Relaxed structures from a DFT study of Ca in place of Al at the 180° domain wall on (21-30) in wurtzite AlN

They can include metastable forms and reference structures, such as a clean host or a free molecule. Learned potentials proposed many of the starting structures, and made any amorphous part.

The defect with the wall at one place (Al107CaN108, charge -1), relaxed in r2SCAN+rVV10:
216
Lattice="9.9454 0 0 0 8.2116 0 -0.0002 2.931 27.5021" pbc="T T T"
N 2.647 0.24 0.391
N 7.616 0.243 0.396
Al 4.56 0.252 0.388
Al 9.529 0.253 0.402
N 0.16 1.983 0.732
Al 2.074 1.97 0.725
N 5.129 1.984 0.727
Al 7.043 1.973 0.725
N 2.642 5.528 1.408
Al 4.561 5.53 1.41
N 7.613 5.53 1.41
Al 9.532 5.532 1.416
N 0.172 7.278 1.729
Al 2.057 7.272 1.709
N 5.143 7.279 1.723
Al 7.028 7.274 1.71
N 2.654 2.591 2.399
Al 4.544 2.589 2.389
N 7.627 2.592 2.4
Al 9.517 2.59 2.392
N 0.169 4.341 2.738
Al 2.059 4.346 2.725
N 5.141 4.341 2.735
Al 7.031 4.347 2.726
N 2.649 7.868 3.408
Al 4.545 7.87 3.41
N 7.621 7.869 3.409
Al 9.517 7.87 3.413
N 0.163 1.415 3.748
Al 2.06 1.413 3.746
N 5.136 1.415 3.747
Al 7.033 1.414 3.747
N 2.65 4.932 4.421
Al 4.545 4.931 4.424
N 7.622 4.932 4.422
Al 9.518 4.931 4.425
N 0.163 6.69 4.756
Al 2.061 6.691 4.755
N 5.135 6.69 4.756
Al 7.033 6.692 4.756
N 2.65 2.001 5.438
Al 4.548 2 5.439
N 7.622 2.002 5.438
Al 9.52 2.001 5.439
N 0.163 3.759 5.771
Al 2.059 3.76 5.77
N 5.136 3.759 5.772
Al 7.032 3.76 5.771
N 2.65 7.277 6.446
Al 4.546 7.278 6.447
N 7.622 7.277 6.445
Al 9.519 7.279 6.445
N 0.163 0.823 6.785
Al 2.058 0.821 6.784
N 5.136 0.823 6.787
Al 7.031 0.822 6.785
N 2.655 4.35 7.458
Al 4.545 4.344 7.469
Al 9.518 4.345 7.467
N 7.627 4.35 7.459
N 0.168 6.101 7.787
Al 2.058 6.102 7.803
N 5.14 6.1 7.794
Al 7.029 6.103 7.803
N 2.658 1.411 8.472
Al 4.543 1.417 8.487
N 7.63 1.413 8.473
Al 9.516 1.418 8.485
N 0.158 3.161 8.779
Al 2.076 3.159 8.781
N 5.127 3.162 8.786
Al 7.046 3.161 8.784
N 2.646 6.707 9.464
Al 4.56 6.72 9.469
N 7.614 6.712 9.461
Al 9.528 6.723 9.456
N 0.161 8.449 9.8
Al 2.074 8.437 9.806
N 5.13 8.45 9.807
Al 7.043 8.44 9.808
Al 0.258 3.77 10.559
N 2.174 3.759 10.553
Al 5.232 3.771 10.57
N 7.144 3.761 10.554
Al 2.749 5.488 10.898
N 4.66 5.502 10.888
Al 7.719 5.491 10.897
N 9.633 5.502 10.862
Al 0.254 9.05 11.586
N 2.176 9.046 11.575
Al 5.228 9.05 11.595
N 7.146 9.049 11.575
Al 2.757 2.58 11.891
N 4.644 2.587 11.891
Al 7.731 2.582 11.89
N 9.615 2.585 11.873
Al 0.276 6.111 12.528
N 2.164 6.111 12.555
Al 5.242 6.106 12.566
N 7.128 6.11 12.553
Al 2.756 7.864 12.908
N 4.645 7.859 12.905
Al 7.725 7.863 12.905
N 9.616 7.85 12.884
Al 0.258 3.175 13.579
N 2.158 3.173 13.575
Al 5.239 3.177 13.597
N 7.137 3.177 13.579
N 9.624 4.947 13.842
Al 2.745 4.932 13.925
N 4.64 4.934 13.909
Al 7.731 4.938 13.92
Al 0.265 8.426 14.59
N 2.161 8.442 14.594
Al 5.234 8.447 14.61
N 7.129 8.446 14.588
Al 2.742 1.996 14.939
N 4.639 1.993 14.927
Al 7.725 1.992 14.939
N 9.62 1.953 14.88
Al 0.251 5.513 15.555
N 2.162 5.516 15.61
Al 5.232 5.531 15.606
N 7.107 5.544 15.583
Al 2.734 7.277 15.97
N 4.63 7.284 15.958
Al 7.72 7.281 15.961
N 9.623 7.279 15.955
Al 0.251 2.585 16.569
N 2.162 2.591 16.623
Al 5.23 2.571 16.634
N 7.106 2.555 16.622
N 9.505 4.262 16.666
N 4.7 4.34 16.946
Al 7.685 4.33 16.92
Al 2.8 4.345 16.972
N 7.112 7.881 17.631
Al 0.245 7.923 17.669
N 2.156 7.866 17.662
Al 5.232 7.881 17.652
Al 2.726 9.634 18.001
N 4.623 9.633 17.998
Al 7.726 9.63 17.994
N 9.626 9.697 17.98
Ca 0.189 4.911 18.665
N 2.43 4.926 18.676
Al 5.224 4.929 18.678
N 7.179 4.924 18.675
Al 2.796 6.696 19.018
N 4.699 6.721 19.025
Al 7.69 6.741 19.029
N 9.517 6.976 19.075
Al 0.238 10.171 19.747
N 2.154 10.207 19.707
Al 5.233 10.186 19.699
N 7.113 10.165 19.696
Al 2.797 3.75 20.041
N 4.7 3.736 20.064
Al 7.688 3.717 20.081
N 9.509 3.568 20.279
Al 0.253 7.295 20.737
N 2.164 7.269 20.718
Al 5.232 7.28 20.733
N 7.109 7.275 20.755
Al 2.736 9.033 21.06
N 4.631 9.035 21.073
Al 7.734 9.026 21.066
N 9.623 9.017 21.137
N 2.163 4.33 21.743
Al 0.251 4.298 21.79
Al 5.233 4.34 21.753
N 7.108 4.346 21.777
Al 2.737 6.094 22.068
N 4.633 6.099 22.085
Al 7.724 6.094 22.075
N 9.624 6.082 22.091
Al 0.26 9.628 22.788
N 2.161 9.62 22.771
Al 5.234 9.623 22.754
N 7.131 9.625 22.767
Al 2.749 3.167 23.094
N 4.641 3.166 23.111
Al 7.732 3.17 23.1
N 9.623 3.161 23.183
Al 0.261 6.683 23.771
N 2.16 6.683 23.777
Al 5.238 6.686 23.763
N 7.136 6.686 23.783
Al 2.754 8.44 24.103
N 4.651 8.443 24.118
Al 7.727 8.444 24.104
N 9.621 8.437 24.139
Al 0.274 3.756 24.83
N 2.164 3.761 24.802
Al 5.241 3.753 24.792
N 7.129 3.76 24.804
Al 2.758 5.514 25.125
N 4.647 5.511 25.13
Al 7.729 5.512 25.129
N 9.619 5.513 25.145
Al 0.273 9.037 25.818
N 2.16 9.032 25.809
Al 5.247 9.039 25.805
N 7.132 9.035 25.811
Al 2.746 10.78 26.108
N 4.664 10.782 26.124
Al 7.718 10.783 26.112
N 9.639 10.779 26.148
Al 0.26 6.134 26.8
N 2.175 6.118 26.804
Al 5.232 6.131 26.791
N 7.145 6.12 26.806
Al 2.747 7.848 27.128
Al 7.719 7.85 27.13
N 4.66 7.861 27.141
N 9.633 7.86 27.151

The defect with the wall at one place (Al107CaN108, charge -1), relaxed in r2SCAN+rVV10:
216
Lattice="9.9454 0 0 0 8.2116 0 -0.0002 2.931 27.5021" pbc="T T T"
N 2.64 0.242 0.36
N 7.611 0.24 0.359
Al 4.553 0.252 0.376
Al 9.526 0.252 0.365
N 0.151 1.984 0.667
Al 2.066 1.973 0.702
N 5.124 1.984 0.694
Al 7.036 1.97 0.704
N 2.638 5.531 1.381
Al 4.556 5.531 1.401
N 7.609 5.528 1.381
Al 9.53 5.532 1.392
N 0.17 7.278 1.679
Al 2.054 7.275 1.696
N 5.141 7.28 1.697
Al 7.027 7.274 1.697
Al 9.509 2.593 2.333
N 2.657 2.592 2.359
Al 4.543 2.588 2.372
N 7.62 2.593 2.361
N 0.168 4.332 2.69
Al 2.06 4.344 2.711
N 5.14 4.34 2.711
Al 7.029 4.346 2.714
N 2.648 7.87 3.385
Al 4.545 7.87 3.403
N 7.627 7.866 3.381
Al 9.527 7.868 3.385
N 0.161 1.428 3.647
Al 2.054 1.42 3.726
N 5.145 1.416 3.715
Al 7.04 1.414 3.731
N 2.656 4.928 4.394
Al 4.551 4.928 4.416
N 7.624 4.924 4.4
Al 9.52 4.908 4.395
N 0.164 6.646 4.685
Al 2.06 6.685 4.745
N 5.146 6.687 4.733
Al 7.043 6.689 4.745
N 2.678 2.026 5.388
Al 4.553 2.013 5.412
N 7.623 1.998 5.416
Al 9.534 1.994 5.361
N 0.162 3.761 5.761
Al 2.065 3.763 5.766
N 5.155 3.765 5.764
Al 7.051 3.759 5.776
N 2.679 7.248 6.427
Al 4.555 7.264 6.44
N 7.623 7.284 6.429
Al 9.534 7.278 6.374
N 0.281 0.744 6.471
Al 2.1 0.812 6.726
N 5.085 0.821 6.751
Al 6.984 0.827 6.778
N 2.673 4.363 7.437
N 7.629 4.348 7.468
Al 4.553 4.363 7.458
Al 9.54 4.405 7.475
Al 2.059 6.112 7.8
N 5.162 6.114 7.804
Al 7.059 6.116 7.807
N 0.159 6.178 7.786
N 2.606 1.405 8.481
Al 4.562 1.411 8.484
N 7.354 1.408 8.482
Ca 9.595 1.393 8.47
Al 2.095 3.223 8.835
N 5.086 3.203 8.832
Al 6.989 3.178 8.824
N 0.268 3.458 8.881
N 2.672 6.647 9.502
Al 4.552 6.667 9.505
N 7.631 6.688 9.514
Al 9.547 6.652 9.554
Al 6.987 8.443 9.847
Al 2.096 8.41 9.887
N 5.085 8.429 9.87
N 0.276 8.261 10.085
Al 4.553 3.762 10.539
N 7.621 3.75 10.524
Al 9.532 3.777 10.543
N 2.676 3.756 10.561
N 0.161 5.498 10.943
Al 2.05 5.507 10.872
N 5.153 5.517 10.879
Al 7.048 5.514 10.866
N 7.621 9.024 11.549
N 2.676 9.039 11.583
Al 4.551 9.033 11.559
Al 9.534 8.991 11.596
N 0.16 2.564 11.898
Al 2.061 2.576 11.882
N 5.152 2.58 11.892
Al 7.047 2.576 11.874
N 2.653 6.106 12.574
Al 4.551 6.104 12.56
N 7.623 6.102 12.578
Al 9.525 6.11 12.595
Al 2.053 7.863 12.906
N 5.143 7.859 12.918
Al 7.035 7.861 12.9
N 0.162 7.854 12.989
N 2.649 3.167 13.589
Al 4.546 3.168 13.569
N 7.624 3.165 13.584
Al 9.523 3.165 13.577
N 0.163 4.919 13.945
Al 2.058 4.925 13.91
N 5.134 4.925 13.925
Al 7.03 4.922 13.909
Al 4.543 8.446 14.598
Al 9.51 8.449 14.636
N 2.655 8.453 14.61
N 7.62 8.454 14.608
Al 2.055 1.994 14.935
N 5.137 1.993 14.936
Al 7.026 1.996 14.931
N 0.165 1.995 14.951
N 2.652 5.517 15.617
Al 4.537 5.521 15.611
N 7.624 5.514 15.615
Al 9.511 5.519 15.624
Al 2.066 7.265 15.918
N 5.121 7.264 15.93
Al 7.038 7.262 15.914
N 0.146 7.261 15.954
N 2.639 2.602 16.612
Al 4.553 2.613 16.597
N 7.609 2.599 16.61
Al 9.525 2.616 16.606
Al 2.065 4.332 16.936
N 5.124 4.342 16.947
Al 7.037 4.33 16.934
N 0.151 4.342 16.958
Al 0.256 7.877 17.71
N 2.169 7.868 17.704
Al 5.225 7.876 17.697
N 7.138 7.864 17.699
Al 2.742 9.597 18.034
N 4.655 9.608 18.035
Al 7.711 9.594 18.033
N 9.625 9.608 18.04
Al 0.253 4.944 18.724
N 2.172 4.942 18.718
Al 5.224 4.943 18.718
N 7.143 4.941 18.716
Al 2.757 6.686 19.019
N 4.642 6.691 19.031
Al 7.728 6.685 19.017
N 9.613 6.691 19.038
Al 0.268 10.214 19.7
N 2.158 10.216 19.708
Al 5.241 10.213 19.697
N 7.13 10.215 19.707
Al 2.754 3.76 20.034
N 4.644 3.754 20.043
Al 7.726 3.759 20.033
N 9.616 3.754 20.046
Al 0.267 7.283 20.721
N 2.163 7.282 20.717
Al 5.24 7.282 20.718
N 7.135 7.281 20.716
Al 2.752 9.038 21.055
N 4.649 9.04 21.055
Al 7.725 9.037 21.055
N 9.622 9.04 21.057
Al 0.267 4.344 21.733
N 2.163 4.345 21.73
Al 5.239 4.344 21.732
N 7.135 4.345 21.73
Al 2.751 6.104 22.064
N 4.649 6.103 22.064
Al 7.723 6.104 22.063
N 9.621 6.103 22.064
Al 0.265 9.625 22.747
N 2.163 9.626 22.746
Al 5.237 9.624 22.747
N 7.135 9.625 22.746
Al 2.753 3.173 23.079
N 4.649 3.172 23.08
Al 7.725 3.173 23.078
N 9.621 3.172 23.079
Al 0.266 6.692 23.753
N 2.163 6.69 23.753
Al 5.239 6.691 23.756
N 7.135 6.689 23.754
Al 2.753 8.447 24.093
N 4.649 8.447 24.095
Al 7.726 8.446 24.093
N 9.622 8.447 24.093
Al 0.266 3.757 24.775
N 2.158 3.763 24.767
Al 5.239 3.757 24.777
N 7.129 3.762 24.766
Al 2.756 5.516 25.11
N 4.645 5.513 25.102
Al 7.727 5.515 25.111
N 9.616 5.513 25.095
Al 0.269 9.043 25.793
N 2.155 9.037 25.781
Al 5.242 9.042 25.796
N 7.127 9.035 25.78
Al 2.739 10.785 26.092
N 4.658 10.787 26.094
Al 7.709 10.784 26.09
N 9.627 10.785 26.087
Al 0.257 6.136 26.764
N 2.171 6.125 26.77
Al 5.225 6.133 26.777
N 7.139 6.12 26.772
Al 7.711 7.85 27.114
Al 2.742 7.853 27.116
N 4.655 7.863 27.115
N 9.624 7.862 27.108

The defect with the wall at one place (Al107CaN108, charge -1), relaxed in r2SCAN+rVV10:
216
Lattice="9.9454 0 0 0 8.2116 0 -0.0002 2.931 27.5021" pbc="T T T"
N 2.644 0.242 0.373
N 7.616 0.242 0.374
Al 4.557 0.253 0.38
Al 9.529 0.254 0.38
N 0.157 1.984 0.711
Al 2.071 1.971 0.716
N 5.129 1.984 0.712
Al 7.043 1.971 0.717
N 2.64 5.529 1.391
Al 4.559 5.531 1.402
N 7.611 5.529 1.391
Al 9.531 5.532 1.4
N 0.17 7.279 1.703
Al 2.056 7.273 1.699
N 5.142 7.279 1.705
Al 7.028 7.274 1.7
N 2.654 2.591 2.382
Al 4.543 2.588 2.381
N 7.626 2.591 2.383
Al 9.516 2.589 2.38
N 0.168 4.342 2.711
Al 2.059 4.347 2.714
N 5.141 4.341 2.717
Al 7.03 4.347 2.715
N 2.65 7.867 3.39
Al 4.545 7.869 3.402
N 7.622 7.868 3.391
Al 9.518 7.87 3.399
N 0.164 1.414 3.726
Al 2.06 1.412 3.737
N 5.136 1.414 3.731
Al 7.033 1.413 3.739
N 2.652 4.933 4.401
Al 4.546 4.931 4.413
N 7.622 4.933 4.402
Al 9.518 4.934 4.404
N 0.164 6.691 4.736
Al 2.062 6.691 4.747
N 5.136 6.689 4.742
Al 7.035 6.692 4.749
N 2.651 1.999 5.421
Al 4.55 1.997 5.431
N 7.624 2 5.423
Al 9.522 1.998 5.426
N 0.166 3.759 5.73
Al 2.061 3.759 5.755
N 5.139 3.757 5.75
Al 7.033 3.759 5.758
N 2.652 7.276 6.431
Al 4.549 7.277 6.443
N 7.624 7.276 6.434
Al 9.521 7.279 6.438
N 0.161 0.823 6.766
Al 2.056 0.821 6.776
N 5.143 0.821 6.771
Al 7.039 0.823 6.784
N 7.628 4.348 7.438
Al 9.521 4.342 7.427
N 2.666 4.352 7.431
Al 4.55 4.344 7.452
N 0.169 6.089 7.765
Al 2.058 6.097 7.792
N 5.144 6.097 7.785
Al 7.034 6.101 7.799
N 2.666 1.407 8.454
Al 4.546 1.413 8.477
N 7.631 1.415 8.473
Al 9.523 1.422 8.488
N 0.189 3.17 8.703
Al 2.093 3.16 8.763
N 5.119 3.161 8.765
Al 7.041 3.167 8.777
Al 9.536 6.699 9.449
N 2.644 6.692 9.453
Al 4.551 6.707 9.467
N 7.621 6.706 9.455
N 0.191 8.406 9.745
Al 2.089 8.428 9.791
N 5.12 8.438 9.792
Al 7.038 8.431 9.809
Al 0.244 3.768 10.489
N 2.174 3.754 10.541
N 7.106 3.795 10.531
Al 5.219 3.785 10.552
Al 2.723 5.489 10.91
N 4.636 5.508 10.902
Al 7.717 5.497 10.908
N 9.638 5.506 10.895
Al 0.24 9.045 11.512
N 9.493 2.497 11.557
Al 5.213 9.032 11.588
N 7.104 9.02 11.58
N 2.179 9.05 11.561
Al 7.687 2.566 11.827
Al 2.804 2.58 11.882
N 4.691 2.581 11.867
N 2.152 6.111 12.581
Al 5.237 6.123 12.569
N 7.111 6.13 12.554
Al 0.25 6.166 12.586
Al 2.728 7.876 12.916
N 4.618 7.867 12.923
Al 7.728 7.875 12.915
N 9.622 7.936 12.901
Ca 0.183 3.153 13.566
N 2.425 3.169 13.591
Al 5.227 3.173 13.6
N 7.183 3.168 13.592
Al 2.795 4.936 13.938
N 4.699 4.964 13.945
Al 7.691 4.983 13.951
N 9.518 5.218 13.993
N 2.153 8.447 14.626
Al 5.234 8.427 14.622
N 7.113 8.408 14.62
Al 0.24 8.414 14.668
Al 2.793 1.993 14.957
N 4.699 1.978 14.982
Al 7.689 1.961 14.999
N 9.512 1.815 15.192
N 2.163 5.511 15.638
Al 0.252 5.537 15.656
Al 5.231 5.521 15.653
N 7.108 5.517 15.676
Al 2.735 7.275 15.979
N 4.63 7.276 15.994
Al 7.733 7.268 15.987
N 9.622 7.26 16.055
Al 0.25 2.542 16.706
N 2.163 2.572 16.663
Al 5.232 2.582 16.672
N 7.108 2.587 16.697
Al 2.736 4.336 16.987
N 4.631 4.34 17.006
Al 7.722 4.337 16.995
N 9.623 4.326 17.011
Al 0.259 7.87 17.705
N 2.159 7.862 17.69
Al 5.233 7.864 17.672
N 7.129 7.866 17.687
Al 2.746 9.62 18.016
N 4.639 9.618 18.031
Al 7.728 9.623 18.022
N 9.62 9.614 18.1
Al 0.259 4.926 18.691
N 2.158 4.928 18.697
Al 5.235 4.928 18.684
N 7.133 4.93 18.702
Al 2.749 6.686 19.026
N 4.647 6.687 19.037
Al 7.722 6.689 19.028
N 9.618 6.681 19.056
Al 0.269 10.211 19.744
N 2.166 10.21 19.725
Al 5.236 10.208 19.708
N 7.13 10.209 19.726
Al 2.752 3.758 20.041
Al 7.723 3.756 20.044
N 4.648 3.757 20.051
N 9.62 3.759 20.065
Al 0.265 7.275 20.73
N 2.163 7.276 20.73
Al 5.239 7.275 20.718
N 7.135 7.277 20.731
Al 2.754 9.034 21.062
N 4.65 9.033 21.071
Al 7.725 9.035 21.064
N 9.622 9.03 21.093
Al 0.266 4.346 21.741
N 2.164 4.345 21.743
Al 5.239 4.343 21.733
N 7.136 4.345 21.745
Al 2.754 6.103 22.073
N 4.65 6.102 22.079
Al 7.726 6.103 22.074
N 9.622 6.102 22.089
Al 0.267 9.622 22.766
N 2.166 9.623 22.763
Al 5.239 9.622 22.753
N 7.136 9.623 22.764
Al 2.756 3.172 23.084
N 4.651 3.171 23.092
Al 7.728 3.171 23.085
N 9.624 3.171 23.098
Al 0.268 6.69 23.768
N 2.166 6.688 23.771
Al 5.241 6.689 23.762
N 7.138 6.688 23.771
Al 2.758 8.445 24.101
N 4.653 8.446 24.11
Al 7.729 8.445 24.102
N 9.625 8.445 24.118
Al 0.27 3.757 24.786
N 2.161 3.762 24.781
Al 5.243 3.756 24.782
N 7.133 3.762 24.781
Al 2.759 5.513 25.12
N 4.648 5.511 25.118
Al 7.731 5.514 25.121
N 9.62 5.511 25.122
Al 0.274 9.042 25.805
N 2.159 9.036 25.796
Al 5.246 9.041 25.801
N 7.131 9.036 25.797
Al 2.743 10.784 26.097
N 4.662 10.786 26.107
Al 7.715 10.784 26.098
N 9.635 10.786 26.109
Al 0.258 6.132 26.786
N 2.173 6.119 26.789
Al 5.231 6.131 26.785
N 7.145 6.119 26.79
Al 2.745 7.849 27.12
Al 7.716 7.849 27.121
N 4.658 7.861 27.126
N 9.63 7.86 27.127

The defect with the wall at one place (Al107CaN108, charge -1), relaxed in r2SCAN+rVV10:
216
Lattice="9.9454 0 0 0 8.2116 0 -0.0002 2.931 27.5021" pbc="T T T"
N 2.641 0.242 0.373
N 7.613 0.243 0.373
Al 4.555 0.254 0.379
Al 9.527 0.255 0.38
N 0.154 1.984 0.711
Al 2.068 1.971 0.715
N 5.126 1.985 0.71
Al 7.04 1.972 0.715
N 2.637 5.53 1.391
Al 4.555 5.532 1.401
N 7.608 5.53 1.39
Al 9.527 5.533 1.4
N 0.166 7.28 1.704
Al 2.052 7.274 1.699
N 5.139 7.28 1.705
Al 7.024 7.274 1.698
N 2.649 2.592 2.381
Al 4.539 2.59 2.379
N 7.622 2.593 2.381
Al 9.512 2.591 2.378
N 0.164 4.343 2.713
Al 2.054 4.348 2.716
N 5.136 4.343 2.717
Al 7.026 4.349 2.713
N 2.644 7.868 3.391
Al 4.54 7.87 3.401
N 7.617 7.869 3.39
Al 9.513 7.87 3.4
N 0.158 1.415 3.725
Al 2.055 1.413 3.736
N 5.131 1.415 3.728
Al 7.028 1.414 3.736
N 2.645 4.934 4.404
Al 4.54 4.934 4.412
N 7.617 4.936 4.4
Al 9.513 4.935 4.405
N 0.158 6.693 4.739
Al 2.056 6.693 4.749
N 5.13 6.692 4.742
Al 7.029 6.694 4.747
N 2.645 2 5.418
Al 4.542 1.999 5.426
N 7.617 2.002 5.417
Al 9.514 1.999 5.423
N 0.16 3.757 5.732
N 5.13 3.758 5.749
Al 2.056 3.758 5.76
Al 7.026 3.761 5.754
N 2.644 7.279 6.436
Al 4.543 7.28 6.445
N 7.617 7.282 6.432
Al 9.516 7.281 6.442
N 0.155 0.828 6.765
Al 2.05 0.827 6.777
N 5.135 0.827 6.767
Al 7.032 0.829 6.78
N 2.647 4.343 7.441
Al 4.538 4.348 7.447
N 7.616 4.348 7.429
Al 9.514 4.346 7.422
N 0.157 6.093 7.771
Al 2.051 6.096 7.791
N 5.132 6.102 7.784
Al 7.029 6.103 7.789
N 2.652 1.416 8.454
Al 4.539 1.414 8.47
N 7.625 1.421 8.465
Al 9.522 1.413 8.485
N 0.169 3.181 8.744
Al 2.056 3.171 8.815
N 5.13 3.169 8.778
Al 7.014 3.179 8.792
N 2.653 6.67 9.477
Al 4.532 6.694 9.491
N 7.627 6.699 9.468
Al 9.518 6.679 9.484
N 0.189 8.398 9.744
Al 2.092 8.425 9.783
N 5.111 8.44 9.783
Al 7.036 8.441 9.794
N 7.549 3.816 10.44
Al 9.475 3.792 10.404
N 2.667 3.764 10.473
Al 4.586 3.794 10.47
N 0.149 5.508 10.822
Al 2.067 5.486 10.831
N 5.11 5.536 10.821
Al 7.022 5.534 10.817
Al 0.258 9.035 11.514
N 9.523 2.466 11.61
N 2.191 9.036 11.556
Al 5.222 9.033 11.58
N 7.109 9.009 11.57
Al 2.814 2.547 11.915
Al 7.682 2.544 11.855
N 4.733 2.575 11.881
N 2.175 6.106 12.602
Al 5.224 6.136 12.609
N 7.124 6.136 12.582
Al 0.242 6.17 12.617
Al 2.738 7.862 12.915
N 4.621 7.875 12.924
Al 7.739 7.868 12.91
N 9.629 7.93 12.902
Ca 0.201 3.159 13.571
N 2.432 3.162 13.596
Al 5.243 3.173 13.596
N 7.187 3.169 13.595
Al 2.804 4.93 13.933
N 4.699 4.956 13.949
Al 7.699 4.983 13.945
N 9.52 5.212 14.002
N 2.16 8.444 14.624
Al 5.243 8.432 14.624
N 7.122 8.411 14.616
Al 0.247 8.414 14.67
Al 2.801 1.987 14.963
N 4.705 1.98 14.983
Al 7.698 1.96 15.001
N 9.52 1.814 15.192
N 2.17 5.505 15.637
Al 0.26 5.535 15.661
Al 5.237 5.519 15.656
N 7.113 5.515 15.675
Al 2.74 7.271 15.977
N 4.637 7.275 15.991
Al 7.738 7.267 15.983
N 9.628 7.258 16.055
Al 0.256 2.54 16.708
N 2.168 2.57 16.665
Al 5.238 2.581 16.672
N 7.114 2.587 16.697
Al 2.741 4.334 16.988
N 4.636 4.339 17.007
Al 7.727 4.336 16.995
N 9.628 4.324 17.013
Al 0.264 7.869 17.705
N 2.164 7.859 17.689
Al 5.238 7.863 17.671
N 7.134 7.865 17.685
Al 2.751 9.617 18.017
N 4.644 9.617 18.032
Al 7.732 9.621 18.022
N 9.625 9.612 18.101
Al 0.263 4.924 18.692
N 2.162 4.926 18.698
Al 5.24 4.927 18.685
N 7.137 4.929 18.703
Al 2.753 6.685 19.026
N 4.651 6.686 19.036
Al 7.726 6.688 19.027
N 9.622 6.68 19.056
Al 0.272 10.21 19.745
N 2.169 10.209 19.725
Al 5.239 10.207 19.708
N 7.133 10.208 19.726
Al 2.755 3.757 20.041
Al 7.726 3.755 20.044
N 4.651 3.756 20.051
N 9.623 3.758 20.066
Al 0.267 7.274 20.73
N 2.166 7.275 20.73
Al 5.241 7.275 20.718
N 7.138 7.276 20.731
Al 2.757 9.033 21.062
N 4.652 9.032 21.071
Al 7.728 9.034 21.064
N 9.624 9.029 21.093
Al 0.268 4.346 21.742
N 2.166 4.345 21.743
Al 5.241 4.343 21.733
N 7.138 4.345 21.744
Al 2.756 6.102 22.073
N 4.652 6.101 22.079
Al 7.727 6.102 22.073
N 9.624 6.101 22.089
Al 0.269 9.621 22.766
N 2.167 9.623 22.763
Al 5.241 9.621 22.753
N 7.138 9.623 22.763
Al 2.757 3.171 23.084
N 4.652 3.17 23.092
Al 7.729 3.171 23.085
N 9.625 3.171 23.099
Al 0.269 6.69 23.768
N 2.166 6.688 23.771
Al 5.242 6.689 23.762
N 7.138 6.688 23.771
Al 2.758 8.444 24.101
N 4.653 8.446 24.11
Al 7.729 8.445 24.101
N 9.625 8.445 24.118
Al 0.27 3.757 24.786
N 2.161 3.762 24.78
Al 5.243 3.756 24.782
N 7.133 3.762 24.781
Al 2.758 5.514 25.12
N 4.647 5.511 25.117
Al 7.73 5.514 25.12
N 9.62 5.511 25.121
Al 0.273 9.042 25.806
N 2.158 9.036 25.796
Al 5.245 9.042 25.801
N 7.13 9.036 25.796
Al 2.742 10.784 26.097
N 4.661 10.787 26.107
Al 7.714 10.784 26.098
N 9.634 10.787 26.11
Al 0.257 6.132 26.786
N 2.171 6.119 26.789
Al 5.229 6.132 26.784
N 7.143 6.119 26.788
Al 2.743 7.85 27.121
Al 7.715 7.85 27.12
N 4.656 7.861 27.126
N 9.628 7.861 27.127
